Relaxed crystal structures

HgSn11(C2O4)12 (C2), relaxed in r2SCAN+rVV10:
{"group": "C2", "cell": {"a": 10.195, "b": 16.22, "c": 16.111, "beta": 123.82}, "sites": [["Hg", "2a", 0, 0.034, 0], ["Sn", "2a", 0, 0.3764, 0], ["Sn", "2a", 0, 0.7124, 0], ["Sn", "2b", 0, 0.0432, 0.5], ["Sn", "2b", 0, 0.3752, 0.5], ["Sn", "2b", 0, 0.7081, 0.5], ["Sn", "4c", 0.0066, 0.2897, 0.2518], ["Sn", "4c", 0.003, 0.6244, 0.2478], ["Sn", "4c", 0.0041, 0.9574, 0.2462], ["C", "4c", 0.196, 0.0995, 0.9013], ["C", "4c", 0.2955, 0.0696, 0.8618], ["O", "4c", 0.0682, 0.0609, 0.8701], ["O", "4c", 0.424, 0.1073, 0.8939], ["O", "4c", 0.2484, 0.1578, 0.9612], ["O", "4c", 0.2462, 0.0104, 0.803], ["C", "4c", 0.1927, 0.4352, 0.8817], ["C", "4c", 0.2992, 0.3932, 0.8537], ["O", "4c", 0.063, 0.3996, 0.8513], ["O", "4c", 0.4338, 0.4217, 0.8884], ["O", "4c", 0.2362, 0.5007, 0.9308], ["O", "4c", 0.2414, 0.3319, 0.7967], ["C", "4c", 0.1951, 0.7687, 0.8913], ["C", "4c", 0.3037, 0.7333, 0.8617], ["O", "4c", 0.0621, 0.7345, 0.8537], ["O", "4c", 0.435, 0.7693, 0.8971], ["O", "4c", 0.2455, 0.828, 0.9504], ["O", "4c", 0.257, 0.672, 0.806], ["C", "4c", 0.1975, 0.1001, 0.3878], ["C", "4c", 0.305, 0.0673, 0.3562], ["O", "4c", 0.0641, 0.0662, 0.3484], ["O", "4c", 0.4374, 0.1022, 0.3943], ["O", "4c", 0.2481, 0.1577, 0.4493], ["O", "4c", 0.2553, 0.0091, 0.2955], ["C", "4c", 0.2007, 0.4326, 0.3923], ["C", "4c", 0.3059, 0.4021, 0.3576], ["O", "4c", 0.0707, 0.3955, 0.357], ["O", "4c", 0.4365, 0.4387, 0.394], ["O", "4c", 0.2494, 0.4912, 0.4523], ["O", "4c", 0.2566, 0.3442, 0.2968], ["C", "4c", 0.1979, 0.766, 0.3907], ["C", "4c", 0.3061, 0.7326, 0.3598], ["O", "4c", 0.0665, 0.7303, 0.3541], ["O", "4c", 0.4377, 0.7682, 0.3966], ["O", "4c", 0.2462, 0.8256, 0.4493], ["O", "4c", 0.2579, 0.6731, 0.3012]]}
